Relaxed point defects in LiCu3P4Y8O8 (P-3m1)

Each is one defect in a periodic cell, named by the atoms that it adds and removes. Nearby atoms may have rearranged, and its site needn't be the most stable one. Unless it was free, the lattice is the bulk crystal's, which may come from another functional.

One P vacancy (Cu18Li6O48P23Y48, charge -3), loosely relaxed in r2SCAN:
143
Lattice="11.6312 6.7153 0 0 13.4305 0 0 0 14.1028" pbc="T T T"
O 1.829 7.949 0.822
O 9.537 7.872 0.822
O 7.793 11.2 0.842
O 5.878 14.511 0.803
O 9.705 14.513 0.843
O 2.033 1.247 0.851
O 3.812 4.332 0.851
O 5.909 7.884 0.872
O 0.004 11.084 0.87
O 0.081 4.429 1.018
O 3.925 11.241 1.017
O 7.737 17.841 1.017
Y 2.052 5.74 1.307
Y 11.563 8.779 1.309
Y 3.962 15.621 1.301
Y 5.644 5.635 1.387
Y 9.792 5.662 1.375
Y 3.868 8.836 1.375
Y 7.735 8.982 1.377
Y 5.875 12.312 1.413
Y 1.817 12.44 1.387
Y 7.78 15.616 1.415
Y 11.599 15.668 1.378
Y 9.768 12.269 1.461
Li 7.69 4.465 3.089
Li 3.855 11.254 3.09
Li 0.382 4.256 3.217
P 0.072 0.136 3.521
Cu 1.953 1.669 3.49
P 5.642 3.378 3.543
Cu 3.412 4.192 3.49
P 3.797 6.583 3.52
Cu 5.749 7.793 3.534
Cu 9.66 7.816 3.527
Cu 1.939 7.867 3.529
Cu 7.809 11.161 3.546
Cu 0.006 11.271 3.535
P 7.769 13.423 3.525
P 3.772 13.571 3.544
Cu 5.826 14.542 3.533
Cu 9.747 14.521 3.546
P 0.055 6.644 3.552
P 7.729 6.712 3.576
P 1.93 10.093 3.575
P 5.821 10.064 3.563
P 9.781 10.059 3.551
P 9.702 16.791 3.561
Y 5.788 5.56 5.611
Y 9.642 5.582 5.624
Y 7.731 8.927 5.615
Y 0.013 8.986 5.615
Y 3.863 9.006 5.625
Y 5.823 12.302 5.63
Y 9.748 12.281 5.622
Y 1.956 12.354 5.612
Y 7.764 15.668 5.629
Y 1.948 5.66 5.681
Y 11.58 8.911 5.681
Y 3.911 15.65 5.66
O 1.936 1.174 6.211
O 0.076 4.432 6.165
O 3.827 4.452 6.211
O 5.78 7.823 6.193
O 9.669 7.82 6.226
O 1.94 7.861 6.226
O 3.886 11.231 6.188
O 7.774 11.18 6.195
O 5.83 14.541 6.215
O 9.712 14.54 6.195
O 7.725 17.881 6.186
O 11.625 17.942 6.192
O 1.94 5.63 7.917
O 5.791 5.579 7.875
O 7.733 8.936 7.875
O 11.601 8.936 7.918
O 0.003 8.981 7.875
O 3.878 8.981 7.882
O 1.943 12.341 7.876
O 5.839 12.309 7.882
O 9.727 12.291 7.868
O 7.768 15.65 7.881
O 3.893 15.659 7.915
O 9.669 19.01 7.881
Y 1.955 1.14 8.496
Y 0.016 4.468 8.482
Y 3.868 4.45 8.495
Y 5.817 7.836 8.469
Y 9.642 7.825 8.502
Y 1.919 7.881 8.503
Y 7.761 11.147 8.468
Y -0.001 11.191 8.469
Y 3.882 11.209 8.476
Y 5.806 14.555 8.494
Y 9.735 14.566 8.468
Y 7.741 17.894 8.475
P 1.924 3.365 10.526
P 7.748 6.695 10.53
P 1.952 10.087 10.531
P 5.833 10.072 10.517
P 9.669 10.068 10.526
Cu 9.707 12.303 10.532
P 3.887 13.436 10.536
P 11.623 13.453 10.524
P 5.814 16.775 10.535
P 9.701 16.773 10.518
Cu 1.929 5.61 10.572
Cu 5.819 5.58 10.573
P 3.882 6.725 10.593
Cu 3.895 8.974 10.571
Cu 11.614 8.955 10.572
Cu 1.954 12.316 10.573
Cu 5.826 12.305 10.553
P 7.768 13.422 10.59
Cu 7.765 15.663 10.553
Cu 9.684 19.001 10.572
P 11.625 20.136 10.593
Li 3.851 2.253 11.075
Li 7.738 8.913 11.063
Li 0.026 8.988 11.062
Y 5.866 14.522 12.648
Y 1.788 1.051 12.724
Y 3.863 4.638 12.723
Y 5.678 7.742 12.748
Y 9.791 7.724 12.703
Y 2.08 7.804 12.703
Y 3.93 11.236 12.725
Y 7.786 11.202 12.684
Y 11.607 11.206 12.69
Y 0.012 11.359 12.746
Y 9.7 14.516 12.685
Y 7.74 17.839 12.726
O 7.728 8.976 13.108
O 3.925 15.641 13.082
O 11.597 15.681 13.108
O 1.808 5.573 13.211
O 11.583 9.079 13.213
O 5.922 5.51 13.278
O 3.895 9.117 13.266
O 2.068 12.261 13.278
O 5.866 12.302 13.272
O 9.725 12.292 13.303
O 7.789 15.629 13.273
O 9.56 18.927 13.266

One P vacancy (Cu18Li6O48P23Y48, charge -1), loosely relaxed in r2SCAN:
143
Lattice="11.6312 6.7153 0 0 13.4305 0 0 0 14.1028" pbc="T T T"
O 2.043 1.271 0.847
O 3.836 4.464 0.82
O 5.779 7.824 0.844
O 1.946 7.873 0.806
O 9.521 7.883 0.82
O 7.787 11.176 0.84
O 5.856 14.527 0.802
O 9.723 14.52 0.84
O 0.013 11.071 0.868
O 0.101 4.448 0.99
O 3.931 11.211 0.999
O 7.692 17.854 1.004
Y 11.552 8.791 1.308
Y 3.961 15.67 1.315
Y 5.757 5.578 1.437
Y 1.963 5.676 1.365
Y 9.802 5.66 1.376
Y 0.01 8.935 1.386
Y 3.866 8.974 1.427
Y 7.692 8.953 1.388
Y 5.873 12.317 1.41
Y 1.817 12.457 1.385
Y 7.787 15.615 1.414
Y 9.757 12.264 1.458
Li 3.859 11.295 3.185
Li 7.715 17.874 3.182
Li 0.372 4.23 3.332
P 0.069 0.14 3.516
Cu 1.945 1.687 3.482
P 5.64 3.375 3.539
Cu 3.409 4.191 3.52
P 0.06 6.64 3.538
P 3.796 6.57 3.514
P 7.724 6.712 3.548
Cu 5.737 7.786 3.545
Cu 9.656 7.813 3.522
Cu 1.948 7.862 3.537
P 5.818 10.058 3.549
P 9.77 10.053 3.535
Cu 7.802 11.158 3.537
Cu 0.017 11.273 3.528
P 7.768 13.42 3.513
P 3.764 13.596 3.526
Cu 5.827 14.542 3.528
Cu 9.751 14.513 3.536
P 9.723 16.781 3.542
P 1.935 10.088 3.552
Y 5.787 5.559 5.616
Y 9.648 5.576 5.624
Y 7.735 8.926 5.62
Y 0.009 8.989 5.62
Y 3.862 9.007 5.631
Y 5.83 12.308 5.636
Y 9.74 12.276 5.62
Y 1.955 12.359 5.615
Y 7.772 15.658 5.632
Y 1.948 5.661 5.691
Y 11.573 8.905 5.686
Y 3.907 15.637 5.671
O 0.078 4.432 6.149
O 1.929 1.169 6.214
O 3.827 4.446 6.205
O 5.78 7.823 6.187
O 9.665 7.812 6.222
O 1.939 7.865 6.222
O 3.888 11.235 6.174
O 7.771 11.176 6.193
O 5.832 14.54 6.215
O 9.717 14.535 6.191
O 7.726 17.878 6.17
O 11.628 17.944 6.188
O 1.939 5.631 7.925
O 5.79 5.576 7.877
O 7.734 8.938 7.886
O 11.601 8.934 7.922
O 3.879 8.982 7.887
O 1.942 12.337 7.879
O 5.839 12.302 7.888
O 9.732 12.29 7.869
O 3.894 15.652 7.926
O 7.766 15.651 7.884
O 11.628 15.697 7.885
O 9.67 19.01 7.883
Y 1.952 1.133 8.496
Y 3.868 4.442 8.49
Y 0.013 4.464 8.475
Y 5.82 7.837 8.462
Y 9.646 7.824 8.499
Y 1.915 7.887 8.496
Y 3.881 11.21 8.469
Y 7.768 11.152 8.467
Y 5.812 14.546 8.494
Y 9.726 14.564 8.466
Y 7.744 17.893 8.467
Y 11.627 17.908 8.467
P 1.927 3.367 10.547
Cu 1.936 5.612 10.545
P 7.746 6.697 10.55
P 1.949 10.086 10.55
P 5.83 10.065 10.537
P 9.688 10.08 10.536
Cu 9.712 12.312 10.543
P 3.889 13.413 10.549
P 11.63 13.454 10.546
P 5.811 16.78 10.547
P 9.68 16.784 10.532
Cu 5.816 5.585 10.556
P 3.882 6.726 10.597
Cu 3.889 8.969 10.553
Cu 11.621 8.956 10.577
Cu 1.948 12.313 10.576
Cu 5.833 12.296 10.558
P 7.768 13.422 10.6
Cu 7.754 15.663 10.561
Cu 9.681 19.008 10.577
P 11.624 20.137 10.6
Li 7.769 8.932 10.98
Li 3.853 15.646 11.006
Li 11.626 15.719 10.99
Y 5.866 14.514 12.65
Y 1.786 1.05 12.724
Y 0.024 4.516 12.682
Y 3.868 4.51 12.66
Y 9.794 7.729 12.704
Y 5.782 7.812 12.687
Y 1.971 7.865 12.65
Y 3.925 11.19 12.71
Y 7.79 11.206 12.686
Y 9.689 14.521 12.686
Y 7.704 17.868 12.719
Y 0.007 11.364 12.75
O 7.698 8.966 13.12
O 3.931 15.677 13.087
O 11.628 15.657 13.12
O 1.945 5.641 13.238
O 11.577 9.099 13.211
O 5.799 5.582 13.289
O 3.889 8.987 13.279
O 2.085 12.262 13.282
O 5.849 12.29 13.273
O 9.745 12.284 13.303
O 7.781 15.651 13.277
O 9.547 18.921 13.272

One Li vacancy (Cu18Li5O48P24Y48, charge -1), loosely relaxed in r2SCAN:
143
Lattice="11.6312 6.7153 0 0 13.4305 0 0 0 14.1028" pbc="T T T"
O 1.955 1.136 0.835
O 0.002 4.476 0.836
O 3.87 4.457 0.835
O 1.917 7.842 0.835
O 5.83 7.841 0.827
O 9.675 7.851 0.834
O 0.001 11.174 0.828
O 7.76 11.174 0.835
O 5.802 14.557 0.828
O 9.711 14.556 0.835
O 7.755 4.48 0.968
O 3.874 11.192 0.968
Y 3.869 2.246 1.417
Y 5.782 5.603 1.433
Y 9.72 5.62 1.433
Y -0.001 8.94 1.417
Y 3.871 8.92 1.432
Y 7.763 8.962 1.416
Y 1.913 12.337 1.434
Y 5.847 12.318 1.433
Y 7.762 15.64 1.433
Y 1.882 5.568 1.476
Y 11.63 9.017 1.477
Y 9.753 12.279 1.477
Li 7.753 4.478 3.256
Li 3.876 11.192 3.256
P 0.002 0.003 3.503
Cu 1.941 1.142 3.528
P 1.894 3.385 3.523
P 5.804 3.352 3.535
Cu 3.859 4.464 3.533
P 0.002 6.663 3.52
P 3.876 6.714 3.504
P 7.761 6.73 3.536
Cu 1.917 7.825 3.536
Cu 5.815 7.833 3.534
Cu 9.69 7.859 3.532
P 1.93 10.062 3.536
P 5.831 10.069 3.535
P 9.74 10.099 3.521
Cu 0.001 11.194 3.535
Cu 7.774 11.181 3.532
P 3.877 13.444 3.537
P 7.759 13.429 3.504
Cu 5.816 14.55 3.536
Cu 9.712 14.54 3.53
P 9.704 16.779 3.537
Y 3.872 2.244 5.617
Y -0.001 2.288 5.595
Y 1.891 5.574 5.594
Y 5.819 5.584 5.624
Y 9.687 5.597 5.624
Y 3.878 8.963 5.624
Y 7.76 8.961 5.62
Y 1.946 12.315 5.624
Y 5.809 12.3 5.624
Y 9.742 12.286 5.593
Y 7.756 15.681 5.624
Y 11.629 15.657 5.62
O 1.942 1.127 6.201
O 0.001 4.475 6.219
O 3.871 4.474 6.2
O 7.756 4.48 6.182
O 1.935 7.837 6.198
O 5.819 7.833 6.205
O 9.688 7.84 6.2
O 0.001 11.187 6.204
O 3.873 11.193 6.182
O 7.759 11.191 6.199
O 5.813 14.549 6.203
O 9.694 14.551 6.199
O 3.877 2.239 7.911
O 1.941 5.6 7.889
O 5.813 5.597 7.891
O 9.692 5.599 7.891
O 11.63 8.95 7.89
O 3.874 8.954 7.891
O 7.752 8.954 7.912
O 1.937 12.313 7.891
O 5.815 12.312 7.891
O 9.688 12.314 7.89
O 7.753 15.67 7.891
O 11.63 15.67 7.912
Y 1.947 1.131 8.463
Y 3.871 4.464 8.462
Y 7.753 4.478 8.465
Y 1.922 7.839 8.461
Y 5.827 7.844 8.469
Y 9.681 7.847 8.463
Y 3.875 11.193 8.465
Y 7.756 11.18 8.461
Y 11.63 11.192 8.472
Y 5.801 14.559 8.467
Y 9.705 14.554 8.461
Y 11.629 17.892 8.469
P 1.927 3.364 10.562
P 5.823 3.365 10.567
Cu 1.939 5.599 10.564
Cu 5.814 5.594 10.569
Cu 9.689 5.6 10.57
P 3.875 6.719 10.605
P 7.748 6.704 10.568
P 11.628 6.715 10.606
Cu 3.872 8.956 10.569
Cu 11.629 8.952 10.565
P 1.944 10.083 10.569
P 5.801 10.079 10.566
P 9.698 10.08 10.564
Cu 1.94 12.314 10.57
Cu 5.814 12.311 10.569
Cu 9.69 12.312 10.563
P 3.875 13.42 10.568
P 7.75 13.433 10.606
P 11.627 13.422 10.563
Cu 7.754 15.671 10.569
P 9.68 16.797 10.568
Li 3.875 2.24 10.853
Li 7.753 8.955 10.852
Li 11.629 15.669 10.851
Y 1.908 1.114 12.694
Y 3.866 4.505 12.694
Y 7.751 4.477 12.71
Y 1.956 7.815 12.693
Y 5.795 7.827 12.683
Y 9.719 7.828 12.693
Y 3.877 11.193 12.71
Y 7.76 11.221 12.693
Y 11.63 11.193 12.681
Y 5.832 14.542 12.683
Y 9.671 14.529 12.694
Y 11.629 17.93 12.684
O 3.874 2.24 13.14
O 7.754 8.955 13.141
O 11.629 15.669 13.142
O 1.935 5.596 13.28
O 5.826 5.59 13.285
O 9.676 5.589 13.286
O 3.874 8.97 13.286
O 11.629 8.957 13.281
O 1.952 12.304 13.286
O 5.801 12.306 13.286
O 9.693 12.311 13.281
O 7.754 15.685 13.286

One Y vacancy (Cu18Li6O48P24Y47, charge -3), loosely relaxed in r2SCAN:
143
Lattice="11.6312 6.7153 0 0 13.4305 0 0 0 14.1028" pbc="T T T"
O 3.882 4.454 0.849
O 1.956 7.842 0.846
O 5.834 7.815 0.832
O 9.695 7.815 0.846
O 7.479 10.994 0.81
O 0.026 11.185 0.832
O 1.961 14.556 0.849
O 5.787 14.566 0.843
O 9.726 14.887 0.811
O 0.117 4.41 0.863
O 7.758 4.479 0.944
O 3.877 11.186 0.946
Y 3.874 2.24 1.438
Y 5.803 5.585 1.449
Y 3.894 8.933 1.448
Y 7.765 8.929 1.416
Y 0.026 8.956 1.416
Y 1.94 12.327 1.448
Y 5.838 12.31 1.433
Y 7.766 15.651 1.433
Y 9.718 19.021 1.449
Y 0.009 2.301 1.489
Y 1.889 5.558 1.489
Li 10.303 11.958 1.868
Li 3.901 11.187 3.406
Cu 7.829 11.192 3.392
Cu 9.729 14.485 3.392
Li 7.77 17.888 3.417
P 3.896 6.712 3.526
P 7.768 6.71 3.541
Cu 1.944 7.83 3.544
Cu 9.7 7.832 3.544
P 1.951 10.064 3.541
P 0.014 13.417 3.527
P 3.883 13.441 3.543
Cu 5.824 14.544 3.546
P 5.809 16.778 3.544
Cu 1.946 1.131 3.555
P 1.916 3.371 3.564
Cu 3.87 4.464 3.554
P 0.037 6.664 3.564
Cu 5.833 7.83 3.552
P 5.858 10.065 3.573
P 9.756 10.067 3.564
Cu 0.013 11.179 3.552
P 7.764 13.425 3.557
P 9.722 16.756 3.571
Y 1.893 5.571 5.601
Y 5.829 5.586 5.639
Y 3.895 8.949 5.642
Y 7.789 8.977 5.611
Y 11.63 9.007 5.602
Y 1.956 12.304 5.639
Y 5.867 12.297 5.62
Y 9.741 12.284 5.561
Y 7.793 15.631 5.62
Y 11.628 15.628 5.611
Y 3.88 15.667 5.639
Y 9.706 19.013 5.643
O 0.015 4.468 6.235
O 3.892 4.464 6.218
O 1.958 7.836 6.224
O 5.834 7.824 6.218
O 9.701 7.815 6.224
O 0.019 11.182 6.218
O 3.888 11.188 6.178
O 7.769 11.177 6.231
O 1.957 14.543 6.218
O 9.713 14.544 6.231
O 5.81 14.553 6.227
O 7.762 17.9 6.176
O 0.009 2.228 7.897
O 3.877 2.24 7.948
O 1.95 5.593 7.897
O 5.827 5.587 7.903
O 0.012 8.944 7.907
O 7.766 8.948 7.908
O 3.903 8.956 7.907
O 1.949 12.306 7.904
O 5.828 12.302 7.891
O 9.704 12.306 7.87
O 7.765 15.663 7.891
O 9.705 19.004 7.907
Y 1.942 1.124 8.468
Y 3.873 4.473 8.469
Y 1.925 7.834 8.477
Y 5.858 7.845 8.477
Y 9.684 7.848 8.477
Y 0.012 11.147 8.477
Y 3.896 11.192 8.462
Y 7.793 11.179 8.485
Y 11.617 11.198 8.489
Y 5.826 14.542 8.473
Y 9.722 14.524 8.485
Y 7.766 17.891 8.462
P 0.009 6.707 10.54
P 9.704 10.068 10.541
Cu 0.003 2.234 10.585
P 1.927 3.363 10.586
Cu 1.945 5.595 10.585
Cu 5.827 5.59 10.568
P 3.888 6.712 10.61
P 7.761 6.698 10.552
Cu 3.89 8.953 10.565
P 1.957 10.074 10.553
P 5.826 10.069 10.578
Cu 1.949 12.304 10.569
Cu 5.825 12.302 10.587
P 0.008 13.422 10.611
P 3.881 13.413 10.57
P 7.754 13.429 10.578
Cu 7.767 15.666 10.586
P 5.832 16.793 10.569
P 9.7 16.781 10.578
Cu 9.7 19.016 10.565
Cu 9.701 12.306 10.684
Li 3.878 15.668 10.717
Li 0.015 8.937 10.984
Li 7.776 8.948 10.984
Y 1.92 1.121 12.703
Y 3.865 4.493 12.702
Y 1.998 7.804 12.707
Y 5.801 7.807 12.693
Y 9.746 7.799 12.708
Y 0.016 11.216 12.693
Y 3.889 11.195 12.709
Y 5.808 14.553 12.691
Y 7.759 17.896 12.708
Y 7.768 11.229 12.773
Y 11.606 11.204 12.757
Y 9.666 14.521 12.774
O 7.788 8.894 13.094
O 0.07 8.951 13.094
O 3.865 2.246 13.173
O 9.684 12.318 13.158
O 1.954 5.609 13.283
O 5.831 5.573 13.286
O 11.628 8.931 13.283
O 3.903 8.968 13.29
O 1.965 12.309 13.286
O 5.774 12.352 13.259
O 7.696 15.685 13.259
O 9.693 18.998 13.29

One Cu vacancy (Cu17Li6O48P24Y48, charge -1), loosely relaxed in r2SCAN:
143
Lattice="11.6312 6.7153 0 0 13.4305 0 0 0 14.1028" pbc="T T T"
O 1.953 1.128 0.834
O 3.88 4.456 0.833
O 1.922 7.843 0.822
O 5.833 7.845 0.825
O 9.678 7.841 0.821
O 0.002 11.175 0.824
O 7.751 11.181 0.835
O 5.806 14.559 0.832
O 9.705 14.556 0.835
O 0.001 4.479 0.964
O 7.748 4.475 0.971
O 3.878 11.194 0.972
Y 0.006 2.215 1.429
Y 1.968 5.603 1.429
Y 5.794 5.597 1.444
Y 3.88 8.936 1.432
Y 7.756 8.96 1.404
Y 1.932 12.33 1.444
Y 9.663 12.327 1.444
Y 11.626 15.669 1.406
Y 9.707 19.03 1.432
Y 5.831 12.378 1.482
Y 3.921 15.639 1.471
Y 7.713 15.623 1.479
Li 0.005 4.475 3.256
Li 7.738 4.477 3.283
Li 3.87 11.208 3.284
P 1.953 3.349 3.532
Cu 3.886 4.489 3.539
P 0.012 6.723 3.534
P 3.879 6.725 3.496
P 7.759 6.732 3.531
P 11.623 6.71 3.496
Cu 1.938 7.837 3.535
Cu 5.819 7.837 3.533
Cu 9.69 7.836 3.535
P 1.927 10.061 3.532
P 5.83 10.068 3.531
P 9.692 10.061 3.532
Cu 0 11.189 3.533
Cu 7.765 11.192 3.535
P 7.736 13.442 3.501
P 3.909 13.467 3.527
Cu 1.931 14.535 3.533
Cu 9.699 14.54 3.533
P 5.801 16.744 3.527
P 9.705 16.78 3.531
Y 0.008 2.256 5.624
Y 1.936 5.581 5.624
Y 5.828 5.581 5.609
Y 3.879 8.969 5.625
Y 7.757 8.957 5.628
Y 1.966 12.309 5.609
Y 9.694 12.307 5.613
Y 5.807 12.363 5.573
Y 3.924 15.637 5.563
Y 7.714 15.65 5.574
Y 11.627 15.672 5.627
Y 9.677 19.012 5.624
O 0 4.481 6.183
O 3.885 4.473 6.189
O 1.936 7.833 6.206
O 5.818 7.837 6.202
O 9.696 7.833 6.206
O 0.002 11.195 6.202
O 3.885 11.195 6.166
O 7.753 11.193 6.194
O 1.938 14.546 6.191
O 9.695 14.546 6.194
O 5.82 14.551 6.201
O 7.749 17.9 6.167
O 0.002 2.239 7.891
O 1.941 5.594 7.891
O 5.817 5.592 7.889
O 3.878 8.957 7.891
O 7.754 8.956 7.912
O 1.944 12.312 7.889
O 5.817 12.317 7.876
O 9.69 12.312 7.891
O 3.884 15.665 7.892
O 7.752 15.667 7.876
O 11.627 15.669 7.912
O 9.691 19.022 7.891
Y 3.884 11.199 8.449
Y 3.88 4.452 8.45
Y 1.925 7.843 8.467
Y 5.828 7.839 8.464
Y 9.68 7.84 8.467
Y 0.005 11.181 8.464
Y 7.748 11.185 8.455
Y 11.63 11.194 8.464
Y 1.961 14.56 8.451
Y 5.805 14.558 8.455
Y 9.696 14.557 8.455
Y 7.75 17.899 8.45
Cu 0.002 2.239 10.567
P 1.931 3.362 10.565
P 5.824 3.365 10.564
Cu 1.94 5.595 10.566
Cu 5.817 5.594 10.565
Cu 9.689 5.595 10.566
P 3.876 6.717 10.605
P 7.75 6.704 10.567
P 11.629 6.715 10.607
Cu 3.876 8.958 10.566
P 1.945 10.081 10.568
P 5.803 10.083 10.566
P 9.702 10.08 10.566
Cu 1.942 12.312 10.566
Cu 5.814 12.315 10.567
Cu 9.692 12.311 10.566
P 3.875 13.42 10.564
P 7.752 13.432 10.609
P 11.629 13.417 10.566
Cu 7.751 15.669 10.567
P 9.677 16.793 10.566
Li 7.753 8.958 10.846
Li 3.88 15.668 10.846
Li 11.627 15.667 10.847
Y 3.879 4.493 12.692
Y 1.958 7.823 12.679
Y 5.792 7.82 12.683
Y 9.713 7.822 12.679
Y 0.002 11.22 12.681
Y 3.882 11.2 12.717
Y 7.747 11.222 12.694
Y 11.625 11.196 12.706
Y 1.926 14.54 12.693
Y 5.834 14.54 12.693
Y 9.662 14.54 12.694
Y 7.748 17.9 12.716
O 7.752 8.956 13.14
O 3.882 15.667 13.146
O 11.627 15.67 13.141
O 0.002 2.258 13.281
O 1.923 5.585 13.281
O 5.83 5.585 13.283
O 9.674 5.584 13.283
O 3.877 8.974 13.282
O 1.956 12.304 13.283
O 5.8 12.309 13.3
O 9.703 12.306 13.285
O 7.748 15.685 13.298

One interstitial O atom (Cu18Li6O49P24Y48, charge -2), relaxed in r2SCAN:
145
Lattice="11.6312 6.7153 0 0 13.4305 0 0 0 14.1028" pbc="T T T"
O 1.935 1.119 0.832
O 0.003 4.475 0.828
O 3.88 4.481 0.838
O 7.758 4.48 0.829
O 1.942 7.834 0.838
O 5.814 7.835 0.838
O 9.697 7.833 0.832
O 0.003 11.198 0.832
O 3.876 11.194 0.83
O 7.754 11.197 0.838
O 9.691 14.546 0.837
O 5.821 14.551 0.838
Y 3.872 2.235 1.42
Y 0.001 2.258 1.415
Y 1.918 5.579 1.408
Y 5.845 5.586 1.407
Y 0.001 8.963 1.419
Y 3.875 8.983 1.408
Y 7.764 8.951 1.42
Y 1.957 12.304 1.415
Y 5.789 12.302 1.408
Y 9.718 12.292 1.407
Y 7.762 15.7 1.408
Y 9.679 19.017 1.415
Cu 1.948 1.124 3.533
P 1.955 3.36 3.477
Cu 3.893 4.478 3.482
P 0.004 6.695 3.491
P 3.88 6.716 3.546
P 7.751 6.727 3.479
Cu 1.931 7.826 3.481
Cu 5.812 7.846 3.482
Cu 9.686 7.84 3.532
P 1.936 10.06 3.479
P 5.8 10.084 3.49
P 9.683 10.073 3.479
Cu 0.002 11.184 3.533
Cu 7.744 11.192 3.481
P 0.004 13.431 3.525
P 3.889 13.443 3.479
P 7.756 13.431 3.548
Cu 9.701 14.538 3.482
Cu 5.821 14.564 3.482
P 5.837 16.799 3.491
P 9.701 16.776 3.477
Li 0.002 4.431 3.959
Li 7.796 4.502 3.958
Li 3.839 11.216 3.952
Y 3.944 2.276 5.638
Y 1.973 5.601 5.612
Y 5.8 5.625 5.611
Y 0 8.881 5.638
Y 3.864 8.926 5.611
Y 7.691 8.994 5.637
Y 5.832 12.34 5.612
Y 9.664 12.311 5.611
Y 7.772 15.644 5.612
Y 0 2.061 5.716
Y 9.85 5.687 5.717
Y 1.789 12.401 5.714
O 0.004 4.508 6.045
O 7.73 4.465 6.045
O 3.903 11.178 6.046
O 2.118 1.224 6.171
O 3.888 4.477 6.222
O 1.933 7.829 6.222
O 5.813 7.844 6.222
O 9.515 7.939 6.171
O 0.004 10.988 6.17
O 7.745 11.195 6.223
O 9.698 14.541 6.222
O 5.823 14.56 6.222
O 0.001 0.002 7.03
O 9.517 5.497 7.917
O 1.936 5.606 7.864
O 5.811 5.59 7.863
O 3.885 8.955 7.863
O 11.629 9.158 7.917
O 2.114 12.212 7.917
O 5.82 12.307 7.864
O 9.697 12.319 7.864
O 7.746 15.67 7.863
O 3.9 2.253 8.041
O -0.001 8.93 8.041
O 7.731 8.969 8.039
Y 1.79 1.036 8.372
Y 7.69 4.442 8.445
Y 0 4.553 8.446
Y 9.837 7.753 8.374
Y 3.941 11.156 8.447
Y 0.001 11.363 8.373
Y 3.863 4.504 8.476
Y 1.967 7.837 8.477
Y 5.801 7.811 8.476
Y 7.769 11.218 8.477
Y 5.83 14.526 8.477
Y 9.663 14.55 8.476
Li 3.838 2.218 10.149
Li 7.792 8.933 10.162
Li 0 9 10.154
Cu 0 2.249 10.547
Cu 9.686 5.594 10.547
P 3.876 6.719 10.54
Cu 1.947 12.309 10.548
P 7.753 13.432 10.54
P 1.93 3.373 10.608
P 5.796 3.351 10.594
Cu 1.932 5.61 10.6
Cu 5.811 5.585 10.601
P 7.744 6.704 10.605
P 11.629 6.718 10.555
Cu 3.889 8.957 10.601
P 1.952 10.077 10.606
P 5.832 10.065 10.594
P 9.698 10.089 10.606
Cu 5.821 12.302 10.601
Cu 9.702 12.323 10.602
P 3.882 13.42 10.607
P 11.629 13.453 10.594
Cu 7.74 15.671 10.6
P 9.676 16.79 10.608
Y 1.953 1.131 12.669
Y 0.002 4.469 12.663
Y 3.871 4.451 12.676
Y 7.762 4.484 12.663
Y 5.842 7.845 12.677
Y 9.678 7.844 12.67
Y 1.917 7.856 12.677
Y 0.001 11.177 12.669
Y 3.868 11.198 12.663
Y 7.759 11.168 12.676
Y 5.789 14.561 12.677
Y 9.712 14.569 12.676
O 1.942 5.603 13.247
O 5.811 5.598 13.246
O 3.879 8.951 13.247
O 5.819 12.314 13.247
O 9.691 12.315 13.246
O 7.753 15.667 13.247
O -0.001 2.234 13.254
O 3.875 2.238 13.253
O 9.698 5.6 13.254
O -0.001 8.958 13.252
O 7.758 8.954 13.251
O 1.935 12.316 13.254
